Relaxed structures from a DFT study of HCl adsorbed on AlN(10-10), with one NH2 on each top Al and one H on each top N

They can include metastable forms and reference structures, such as a clean host or a free molecule. Learned potentials proposed many of the starting structures, and made any amorphous part.

A slab (Al48ClH37N60), relaxed in r2SCAN+rVV10 with the first 72 atoms held:
146
Lattice="10.556 0 0 -4.6852 8.7729 0 0 0 31" pbc="T T F"
H 1.182 0.505 5
H 3.92 1.971 5
H 6.657 3.428 5
H -1.161 4.895 5
H 1.577 6.352 5
H 4.315 7.818 5
H 2.739 0.37 5.476
H 5.476 1.83 5.475
H 8.215 3.294 5.476
H 0.396 4.754 5.475
H 3.135 6.218 5.476
H 5.872 7.679 5.476
N 1.778 0.233 5.77
N 4.515 1.695 5.77
N 7.253 3.156 5.771
N -0.566 4.62 5.77
N 2.173 6.081 5.771
N 4.91 7.544 5.77
H 8.093 1.277 6.665
H 0.274 2.738 6.665
H 3.012 4.201 6.665
H 5.75 5.662 6.665
H -2.068 7.125 6.665
H 0.67 8.586 6.665
Al 1.391 0.721 7.49
Al 4.128 2.183 7.49
Al 6.866 3.645 7.49
Al -0.952 5.107 7.49
Al 1.786 6.569 7.49
Al 4.524 8.031 7.49
N 8.298 0.921 7.607
N 0.48 2.384 7.607
N 3.218 3.846 7.607
N 5.955 5.308 7.607
N -1.863 6.77 7.607
N 0.875 8.232 7.607
N 3.023 0.95 8.423
N 5.761 2.412 8.423
N -2.057 3.875 8.423
N 0.681 5.337 8.423
N 3.418 6.799 8.423
N -4.4 8.261 8.423
Al 6.633 0.752 8.457
Al 9.371 2.214 8.457
Al 1.553 3.676 8.457
Al 4.29 5.138 8.457
Al 7.028 6.6 8.457
Al -0.79 8.062 8.457
Al 0.003 0.001 10.213
N 6.924 0.212 10.232
Al 2.741 1.463 10.213
N -0.894 1.674 10.232
Al 5.479 2.925 10.213
N 1.843 3.136 10.232
Al -2.339 4.387 10.213
N 4.581 4.598 10.232
Al 0.398 5.849 10.213
N -3.237 6.06 10.232
Al 3.136 7.311 10.213
N -0.499 7.522 10.232
Al 5.278 0.001 11.131
N 1.648 0.213 11.116
Al 8.016 1.463 11.131
N 4.386 1.676 11.116
Al 0.198 2.925 11.131
N 7.124 3.138 11.116
Al 2.936 4.387 11.131
N -0.695 4.6 11.116
Al 5.673 5.849 11.131
N 2.043 6.062 11.116
Al -2.145 7.311 11.131
N 4.781 7.524 11.116
Al 1.37 0.73 12.909
N 8.295 0.943 12.92
Al 4.105 2.194 12.906
N 0.478 2.404 12.922
Al 6.843 3.653 12.905
N 3.212 3.869 12.92
Al -0.972 5.119 12.903
N 5.951 5.329 12.918
Al 1.768 6.583 12.908
N -1.866 6.794 12.919
Al 4.503 8.043 12.908
N 0.873 8.257 12.919
Al 6.651 0.731 13.827
N 3.012 0.949 13.817
Al -1.168 2.186 13.82
N 5.747 2.401 13.8
Al 1.571 3.653 13.821
N -2.059 3.861 13.793
Al 4.303 5.123 13.819
N 0.676 5.325 13.8
Al -3.514 6.582 13.819
N 3.412 6.798 13.813
Al -0.774 8.047 13.819
N -4.409 8.255 13.809
N 6.94 0.226 15.618
Al 2.719 1.478 15.6
N -0.881 1.664 15.619
Al 5.459 2.952 15.572
N 1.841 3.141 15.627
Al 8.193 4.41 15.56
N 4.571 4.602 15.602
Al 0.385 5.877 15.568
N -3.232 6.065 15.6
Al 3.129 7.342 15.598
N -0.484 7.532 15.599
Al 5.867 8.772 15.597
N 1.663 0.183 16.438
N 4.39 1.661 16.439
N 7.121 3.128 16.387
N -0.692 4.58 16.414
N 2.04 6.052 16.424
Al 0.186 2.923 16.494
Al 2.948 4.4 16.536
Al -2.113 7.281 16.535
N 4.792 7.488 16.453
Al 0.62 8.753 16.544
Al 8.026 1.483 16.56
Al 5.699 5.808 16.55
H 6.898 3.519 17.32
H -0.952 4.961 17.338
H 1.456 0.326 17.441
H 4.247 1.931 17.413
H 1.821 6.447 17.352
H 4.733 7.784 17.436
N 6.067 5.156 18.216
N -1.722 6.711 18.224
N 8.285 1.303 18.331
N 3.073 4.032 18.336
N 1.007 8.252 18.255
N 0.518 2.668 18.375
H -0.762 6.809 18.531
H 1.45 3.084 18.599
H 6.956 5.481 18.585
H 1.889 8.635 18.59
H 0.509 1.683 18.733
H 3.923 3.632 18.715
H 8.962 0.737 18.833
H -0.198 3.133 18.929
H 2.853 4.81 18.949
H 7.699 1.786 18.998
H 5.392 5.327 18.95
H -2.318 7.064 18.968
H 0.334 8.35 19.004
Cl -4.276 8.513 19.392

A slab (Al48ClH37N60), relaxed in r2SCAN+rVV10 with the first 72 atoms held:
146
Lattice="10.556 0 0 -4.6852 8.7729 0 0 0 31" pbc="T T F"
H 1.182 0.505 5
H 3.92 1.971 5
H 6.657 3.428 5
H -1.161 4.895 5
H 1.577 6.352 5
H 4.315 7.818 5
H 2.739 0.37 5.476
H 5.476 1.83 5.475
H 8.215 3.294 5.476
H 0.396 4.754 5.475
H 3.135 6.218 5.476
H 5.872 7.679 5.476
N 1.778 0.233 5.77
N 4.515 1.695 5.77
N 7.253 3.156 5.771
N -0.566 4.62 5.77
N 2.173 6.081 5.771
N 4.91 7.544 5.77
H 8.093 1.277 6.665
H 0.274 2.738 6.665
H 3.012 4.201 6.665
H 5.75 5.662 6.665
H -2.068 7.125 6.665
H 0.67 8.586 6.665
Al 1.391 0.721 7.49
Al 4.128 2.183 7.49
Al 6.866 3.645 7.49
Al -0.952 5.107 7.49
Al 1.786 6.569 7.49
Al 4.524 8.031 7.49
N 8.298 0.921 7.607
N 0.48 2.384 7.607
N 3.218 3.846 7.607
N 5.955 5.308 7.607
N -1.863 6.77 7.607
N 0.875 8.232 7.607
N 3.023 0.95 8.423
N 5.761 2.412 8.423
N -2.057 3.875 8.423
N 0.681 5.337 8.423
N 3.418 6.799 8.423
N -4.4 8.261 8.423
Al 6.633 0.752 8.457
Al 9.371 2.214 8.457
Al 1.553 3.676 8.457
Al 4.29 5.138 8.457
Al 7.028 6.6 8.457
Al -0.79 8.062 8.457
Al 0.003 0.001 10.213
N 6.924 0.212 10.232
Al 2.741 1.463 10.213
N -0.894 1.674 10.232
Al 5.479 2.925 10.213
N 1.843 3.136 10.232
Al -2.339 4.387 10.213
N 4.581 4.598 10.232
Al 0.398 5.849 10.213
N -3.237 6.06 10.232
Al 3.136 7.311 10.213
N -0.499 7.522 10.232
Al 5.278 0.001 11.131
N 1.648 0.213 11.116
Al 8.016 1.463 11.131
N 4.386 1.676 11.116
Al 0.198 2.925 11.131
N 7.124 3.138 11.116
Al 2.936 4.387 11.131
N -0.695 4.6 11.116
Al 5.673 5.849 11.131
N 2.043 6.062 11.116
Al -2.145 7.311 11.131
N 4.781 7.524 11.116
Al 1.37 0.732 12.908
N 8.296 0.946 12.919
Al 4.107 2.192 12.91
N 0.476 2.405 12.92
Al 6.843 3.656 12.906
N 3.216 3.866 12.922
Al -0.975 5.115 12.905
N 5.95 5.331 12.92
Al 1.766 6.581 12.902
N -1.867 6.791 12.919
Al 4.506 8.045 12.908
N 0.872 8.257 12.919
Al 6.65 0.736 13.819
N 3.014 0.944 13.809
Al -1.167 2.193 13.828
N 5.75 2.411 13.817
Al 1.57 3.648 13.82
N 8.485 3.863 13.8
Al 4.309 5.115 13.821
N 0.678 5.324 13.792
Al -3.515 6.585 13.819
N 3.414 6.788 13.8
Al -0.776 8.044 13.819
N -4.405 8.26 13.813
Al -0.004 0.031 15.598
N 6.939 0.222 15.599
Al 2.734 1.461 15.597
N -0.877 1.689 15.618
Al 5.458 2.939 15.601
N 1.857 3.125 15.618
Al 8.197 4.414 15.571
N 4.579 4.603 15.627
Al 0.375 5.873 15.559
N 7.309 6.064 15.602
Al 3.123 7.339 15.569
N -0.494 7.527 15.6
N 4.401 1.645 16.438
N 7.128 3.123 16.439
N -0.697 4.592 16.386
N 2.046 6.042 16.415
N 4.778 7.514 16.424
N 1.66 0.177 16.453
Al 8.044 1.443 16.544
Al 2.924 4.384 16.493
Al 5.686 5.862 16.536
Al 0.626 8.743 16.535
Al 0.208 2.946 16.559
Al -2.119 7.27 16.55
H -0.92 4.98 17.32
H 1.787 6.423 17.339
H 1.601 0.472 17.437
H 4.195 1.786 17.441
H 6.985 3.394 17.413
H 4.561 7.909 17.353
N -1.753 6.618 18.217
N 1.016 8.175 18.224
N 8.433 0.941 18.256
N 0.468 2.775 18.331
N 5.813 5.49 18.335
N 3.255 4.124 18.374
H 1.975 8.274 18.535
H 9.315 1.326 18.591
H 4.188 4.537 18.6
H -0.862 6.941 18.584
H 3.245 3.138 18.729
H 6.67 5.102 18.711
H 1.145 2.21 18.834
H 2.54 4.587 18.929
H 7.761 1.039 19.005
H -0.123 3.254 18.997
H 5.584 6.264 18.951
H -2.426 6.799 18.951
H 0.417 8.526 18.967
Cl 3.139 1.194 19.39

A slab (Al48ClH37N60), relaxed in r2SCAN+rVV10 with the first 72 atoms held:
146
Lattice="10.556 0 0 -4.6852 8.7729 0 0 0 31" pbc="T T F"
H 1.182 0.505 5
H 3.92 1.971 5
H 6.657 3.428 5
H -1.161 4.895 5
H 1.577 6.352 5
H 4.315 7.818 5
H 2.739 0.37 5.476
H 5.476 1.83 5.475
H 8.215 3.294 5.476
H 0.396 4.754 5.475
H 3.135 6.218 5.476
H 5.872 7.679 5.476
N 1.778 0.233 5.77
N 4.515 1.695 5.77
N 7.253 3.156 5.771
N -0.566 4.62 5.77
N 2.173 6.081 5.771
N 4.91 7.544 5.77
H 8.093 1.277 6.665
H 0.274 2.738 6.665
H 3.012 4.201 6.665
H 5.75 5.662 6.665
H -2.068 7.125 6.665
H 0.67 8.586 6.665
Al 1.391 0.721 7.49
Al 4.128 2.183 7.49
Al 6.866 3.645 7.49
Al -0.952 5.107 7.49
Al 1.786 6.569 7.49
Al 4.524 8.031 7.49
N 8.298 0.921 7.607
N 0.48 2.384 7.607
N 3.218 3.846 7.607
N 5.955 5.308 7.607
N -1.863 6.77 7.607
N 0.875 8.232 7.607
N 3.023 0.95 8.423
N 5.761 2.412 8.423
N -2.057 3.875 8.423
N 0.681 5.337 8.423
N 3.418 6.799 8.423
N -4.4 8.261 8.423
Al 6.633 0.752 8.457
Al 9.371 2.214 8.457
Al 1.553 3.676 8.457
Al 4.29 5.138 8.457
Al 7.028 6.6 8.457
Al -0.79 8.062 8.457
Al 0.003 0.001 10.213
N 6.924 0.212 10.232
Al 2.741 1.463 10.213
N -0.894 1.674 10.232
Al 5.479 2.925 10.213
N 1.843 3.136 10.232
Al -2.339 4.387 10.213
N 4.581 4.598 10.232
Al 0.398 5.849 10.213
N -3.237 6.06 10.232
Al 3.136 7.311 10.213
N -0.499 7.522 10.232
Al 5.278 0.001 11.131
N 1.648 0.213 11.116
Al 8.016 1.463 11.131
N 4.386 1.676 11.116
Al 0.198 2.925 11.131
N 7.124 3.138 11.116
Al 2.936 4.387 11.131
N -0.695 4.6 11.116
Al 5.673 5.849 11.131
N 2.043 6.062 11.116
Al -2.145 7.311 11.131
N 4.781 7.524 11.116
Al 1.369 0.732 12.905
N 8.295 0.945 12.92
Al 4.107 2.194 12.906
N 0.477 2.406 12.919
Al 6.845 3.656 12.906
N 3.215 3.869 12.919
Al -0.974 5.118 12.906
N 5.952 5.331 12.92
Al 1.764 6.581 12.905
N -1.866 6.793 12.92
Al 4.502 8.042 12.905
N 0.872 8.255 12.92
Al 6.65 0.733 13.823
N 3.015 0.942 13.804
Al -1.169 2.195 13.821
N 5.753 2.406 13.806
Al 1.57 3.657 13.82
N -2.066 3.868 13.807
Al 4.307 5.118 13.822
N 0.672 5.33 13.806
Al -3.511 6.58 13.822
N 3.409 6.791 13.804
Al -0.773 8.042 13.823
N -4.408 8.253 13.803
Al 10.541 0.022 15.576
N 6.931 0.22 15.612
Al 2.724 1.483 15.578
N -0.887 1.682 15.61
Al 5.462 2.947 15.581
N 1.853 3.143 15.607
Al 8.2 4.406 15.583
N 4.588 4.606 15.611
Al 0.381 5.869 15.581
N -3.229 6.067 15.613
Al 3.118 7.333 15.578
N -0.492 7.529 15.613
N 1.65 0.191 16.426
N 4.388 1.653 16.428
N 7.127 3.116 16.433
N -0.69 4.575 16.433
N 2.046 6.039 16.429
N 4.782 7.505 16.424
Al 8.037 1.451 16.545
Al 0.222 2.911 16.541
Al 2.955 4.375 16.544
Al 5.69 5.843 16.542
Al -2.126 7.301 16.544
Al 0.613 8.764 16.545
H 1.44 0.541 17.369
H 4.179 2.015 17.368
H 6.926 3.466 17.378
H -0.893 4.927 17.378
H 1.841 6.392 17.373
H 4.581 7.861 17.367
N 8.423 0.959 18.266
N 0.607 2.407 18.258
N 3.342 3.877 18.261
N 6.054 5.368 18.266
N -1.743 6.818 18.269
N 0.996 8.279 18.267
H 1.575 2.526 18.538
H 9.381 1.131 18.557
H 4.298 4.043 18.559
H 7.014 5.472 18.575
H -0.785 6.975 18.567
H 1.959 8.41 18.561
H 7.821 1.261 19.021
H 0.033 2.756 19.015
H 2.734 4.13 19.029
H 5.459 5.651 19.033
H -2.349 7.103 19.028
H 0.404 8.565 19.035
Cl -1.72 4.348 20.363
H 8.737 3.381 21.2

A slab (Al48ClH37N60), relaxed in r2SCAN+rVV10 with the first 72 atoms held:
146
Lattice="10.556 0 0 -4.6852 8.7729 0 0 0 31" pbc="T T F"
H 1.182 0.505 5
H 3.92 1.971 5
H 6.657 3.428 5
H -1.161 4.895 5
H 1.577 6.352 5
H 4.315 7.818 5
H 2.739 0.37 5.476
H 5.476 1.83 5.475
H 8.215 3.294 5.476
H 0.396 4.754 5.475
H 3.135 6.218 5.476
H 5.872 7.679 5.476
N 1.778 0.233 5.77
N 4.515 1.695 5.77
N 7.253 3.156 5.771
N -0.566 4.62 5.77
N 2.173 6.081 5.771
N 4.91 7.544 5.77
H 8.093 1.277 6.665
H 0.274 2.738 6.665
H 3.012 4.201 6.665
H 5.75 5.662 6.665
H -2.068 7.125 6.665
H 0.67 8.586 6.665
Al 1.391 0.721 7.49
Al 4.128 2.183 7.49
Al 6.866 3.645 7.49
Al -0.952 5.107 7.49
Al 1.786 6.569 7.49
Al 4.524 8.031 7.49
N 8.298 0.921 7.607
N 0.48 2.384 7.607
N 3.218 3.846 7.607
N 5.955 5.308 7.607
N -1.863 6.77 7.607
N 0.875 8.232 7.607
N 3.023 0.95 8.423
N 5.761 2.412 8.423
N -2.057 3.875 8.423
N 0.681 5.337 8.423
N 3.418 6.799 8.423
N -4.4 8.261 8.423
Al 6.633 0.752 8.457
Al 9.371 2.214 8.457
Al 1.553 3.676 8.457
Al 4.29 5.138 8.457
Al 7.028 6.6 8.457
Al -0.79 8.062 8.457
Al 0.003 0.001 10.213
N 6.924 0.212 10.232
Al 2.741 1.463 10.213
N -0.894 1.674 10.232
Al 5.479 2.925 10.213
N 1.843 3.136 10.232
Al -2.339 4.387 10.213
N 4.581 4.598 10.232
Al 0.398 5.849 10.213
N -3.237 6.06 10.232
Al 3.136 7.311 10.213
N -0.499 7.522 10.232
Al 5.278 0.001 11.131
N 1.648 0.213 11.116
Al 8.016 1.463 11.131
N 4.386 1.676 11.116
Al 0.198 2.925 11.131
N 7.124 3.138 11.116
Al 2.936 4.387 11.131
N -0.695 4.6 11.116
Al 5.673 5.849 11.131
N 2.043 6.062 11.116
Al -2.145 7.311 11.131
N 4.781 7.524 11.116
Al 1.37 0.732 12.908
N 8.294 0.942 12.923
Al 4.104 2.192 12.907
N 0.476 2.405 12.919
Al 6.845 3.654 12.903
N 3.211 3.867 12.918
Al -0.97 5.12 12.904
N 5.95 5.33 12.918
Al 1.767 6.582 12.907
N -1.864 6.795 12.92
Al 4.503 8.042 12.909
N 0.871 8.255 12.922
Al 6.649 0.726 13.823
N 3.01 0.944 13.812
Al -1.163 2.19 13.82
N 5.756 2.399 13.796
Al 1.566 3.654 13.825
N -2.06 3.861 13.793
Al 4.302 5.12 13.817
N 0.678 5.333 13.802
Al -3.514 6.584 13.815
N 3.409 6.797 13.818
Al -0.775 8.047 13.826
N -4.41 8.258 13.808
Al 10.551 0.004 15.595
N 6.937 0.211 15.63
Al 2.716 1.486 15.597
N -0.887 1.667 15.621
Al 5.455 2.947 15.565
N 1.825 3.137 15.613
Al -2.353 4.421 15.558
N 4.574 4.599 15.595
Al 0.385 5.878 15.573
N -3.23 6.069 15.593
Al 3.137 7.326 15.604
N -0.483 7.535 15.616
N 1.655 0.191 16.441
N 4.396 1.656 16.417
N 7.13 3.127 16.4
N -0.694 4.604 16.399
N 2.052 6.035 16.438
N 4.795 7.485 16.447
Al 8.025 1.485 16.484
Al 2.954 4.342 16.541
Al 5.701 5.804 16.532
Al -2.125 7.288 16.544
Al 5.285 0.002 16.55
Al 0.187 2.934 16.562
H 4.174 2.084 17.334
H 6.869 3.51 17.326
H -0.935 4.949 17.339
H 1.462 0.411 17.427
H 1.906 6.279 17.418
H 4.804 7.75 17.447
N 3.266 3.771 18.225
N 6.068 5.158 18.206
N 0.214 2.667 18.341
N -1.805 6.749 18.258
N 8.116 1.179 18.378
N 0.905 8.548 18.352
H 7.018 5.386 18.492
H -0.906 7.021 18.636
H 8.879 0.563 18.742
H 7.198 0.781 18.659
H 2.527 3.4 18.806
H 4.081 4.011 18.769
H 1.28 7.728 18.812
H 0.341 1.801 18.855
H 8.28 2.064 18.853
H -2.501 7.034 18.943
H 4.887 0.154 18.977
H 0.202 3.438 18.993
H 5.499 5.536 18.957
Cl 5.852 8.316 19.404

A slab (Al48ClH37N60), relaxed in r2SCAN+rVV10 with the first 72 atoms held:
146
Lattice="10.556 0 0 -4.6852 8.7729 0 0 0 31" pbc="T T F"
H 1.182 0.505 5
H 3.92 1.971 5
H 6.657 3.428 5
H -1.161 4.895 5
H 1.577 6.352 5
H 4.315 7.818 5
H 2.739 0.37 5.476
H 5.476 1.83 5.475
H 8.215 3.294 5.476
H 0.396 4.754 5.475
H 3.135 6.218 5.476
H 5.872 7.679 5.476
N 1.778 0.233 5.77
N 4.515 1.695 5.77
N 7.253 3.156 5.771
N -0.566 4.62 5.77
N 2.173 6.081 5.771
N 4.91 7.544 5.77
H 8.093 1.277 6.665
H 0.274 2.738 6.665
H 3.012 4.201 6.665
H 5.75 5.662 6.665
H -2.068 7.125 6.665
H 0.67 8.586 6.665
Al 1.391 0.721 7.49
Al 4.128 2.183 7.49
Al 6.866 3.645 7.49
Al -0.952 5.107 7.49
Al 1.786 6.569 7.49
Al 4.524 8.031 7.49
N 8.298 0.921 7.607
N 0.48 2.384 7.607
N 3.218 3.846 7.607
N 5.955 5.308 7.607
N -1.863 6.77 7.607
N 0.875 8.232 7.607
N 3.023 0.95 8.423
N 5.761 2.412 8.423
N -2.057 3.875 8.423
N 0.681 5.337 8.423
N 3.418 6.799 8.423
N -4.4 8.261 8.423
Al 6.633 0.752 8.457
Al 9.371 2.214 8.457
Al 1.553 3.676 8.457
Al 4.29 5.138 8.457
Al 7.028 6.6 8.457
Al -0.79 8.062 8.457
Al 0.003 0.001 10.213
N 6.924 0.212 10.232
Al 2.741 1.463 10.213
N -0.894 1.674 10.232
Al 5.479 2.925 10.213
N 1.843 3.136 10.232
Al -2.339 4.387 10.213
N 4.581 4.598 10.232
Al 0.398 5.849 10.213
N -3.237 6.06 10.232
Al 3.136 7.311 10.213
N -0.499 7.522 10.232
Al 5.278 0.001 11.131
N 1.648 0.213 11.116
Al 8.016 1.463 11.131
N 4.386 1.676 11.116
Al 0.198 2.925 11.131
N 7.124 3.138 11.116
Al 2.936 4.387 11.131
N -0.695 4.6 11.116
Al 5.673 5.849 11.131
N 2.043 6.062 11.116
Al -2.145 7.311 11.131
N 4.781 7.524 11.116
Al 1.369 0.732 12.905
N 8.295 0.944 12.92
Al 4.107 2.194 12.905
N 0.477 2.406 12.92
Al 6.845 3.656 12.906
N 3.215 3.869 12.919
Al -0.973 5.118 12.906
N 5.953 5.331 12.919
Al 1.764 6.58 12.906
N -1.866 6.793 12.92
Al 4.502 8.043 12.906
N 0.872 8.255 12.92
Al 6.65 0.731 13.823
N 3.015 0.942 13.804
Al -1.168 2.194 13.822
N 5.753 2.404 13.804
Al 1.569 3.656 13.821
N -2.065 3.868 13.806
Al 4.308 5.119 13.821
N 0.672 5.33 13.806
Al -3.511 6.58 13.822
N 3.41 6.792 13.805
Al -0.773 8.042 13.823
N -4.409 8.253 13.804
Al 10.541 0.021 15.579
N 6.932 0.218 15.613
Al 2.723 1.484 15.578
N -0.887 1.681 15.612
Al 5.462 2.945 15.578
N 1.851 3.143 15.61
Al 8.2 4.408 15.581
N 4.59 4.605 15.608
Al 0.382 5.869 15.582
N -3.229 6.068 15.611
Al 3.119 7.331 15.581
N -0.491 7.529 15.613
N 1.65 0.193 16.426
N 4.389 1.653 16.428
N 7.127 3.115 16.428
N -0.691 4.577 16.431
N 2.048 6.037 16.432
N 4.784 7.501 16.429
Al 8.036 1.453 16.545
Al 0.219 2.913 16.544
Al 2.959 4.373 16.541
Al 5.693 5.837 16.544
Al -2.127 7.304 16.543
Al 0.613 8.762 16.544
H 1.446 0.549 17.369
H 4.179 2.006 17.37
H 6.919 3.474 17.369
H -0.894 4.929 17.376
H 1.844 6.388 17.376
H 4.578 7.855 17.372
N 8.42 0.966 18.267
N 0.602 2.422 18.266
N 3.344 3.873 18.259
N 6.078 5.342 18.263
N -1.757 6.824 18.266
N 0.995 8.278 18.269
H 4.312 3.994 18.54
H 9.383 1.1 18.56
H 1.56 2.595 18.56
H 7.036 5.5 18.562
H -0.798 6.935 18.573
H 1.954 8.434 18.566
H 7.827 1.251 19.035
H -0.002 2.722 19.021
H 2.77 4.221 19.016
H 5.472 5.601 19.029
H -2.354 7.104 19.033
H 0.392 8.564 19.029
Cl 1.107 5.855 20.411
H 1.074 4.929 21.297
